Relaxed point defects in Ti5Si3 (I4/mcm)

Each is one defect in a periodic cell, named by the atoms that it adds and removes. Nearby atoms may have rearranged, and its site needn't be the most stable one. Unless it was free, the lattice is the bulk crystal's, which may come from another functional.

One Ti vacancy (Si18Ti29), relaxed in PBEsol:
47
Lattice="0 9.8494 0 -9.8494 0 0 4.9247 -4.9247 7.3365" pbc="T T T"
Ti -9.068 2.127 0.001
Si -1.617 3.308 0.04
Ti -7.052 4.143 0.001
Ti -2.797 5.707 0.001
Si -8.232 6.542 0.04
Ti -0.782 7.722 0.001
Ti -4.925 0 1.223
Si 0 0 1.223
Si -4.925 4.925 1.223
Ti -0.782 2.127 2.444
Si -8.232 3.308 2.405
Ti -2.797 4.143 2.444
Ti -7.052 5.707 2.444
Si -1.617 6.542 2.405
Ti 0.782 7.722 2.444
Si -6.515 -1.59 2.466
Ti -2.161 -0.769 2.463
Ti -7.688 0.769 2.463
Si -3.334 1.59 2.466
Ti -5.694 2.764 2.463
Ti -4.156 7.086 2.463
Ti 0 4.925 3.4
Ti -4.925 0 3.677
Si 0 0 3.673
Si -4.925 4.925 3.673
Si -1.545 3.38 4.811
Si 1.545 6.469 4.811
Ti -5.72 -2.765 4.915
Ti -0.795 -2.159 4.867
Ti 2.159 -0.795 4.915
Ti -2.159 0.795 4.915
Ti 0.795 2.159 4.867
Ti -4.129 2.765 4.915
Ti 2.765 4.129 4.867
Ti -2.765 5.72 4.867
Si -3.38 -1.545 4.971
Si -6.469 1.545 4.971
Si 0 0 6.109
Si -4.925 4.925 6.109
Ti 0 4.925 6.105
Ti -4.925 0 6.382
Ti 2.764 -4.156 7.319
Si -1.59 -3.334 7.316
Ti 0.769 -2.161 7.319
Ti -0.769 2.161 7.319
Si 1.59 3.334 7.316
Ti -2.764 4.156 7.319
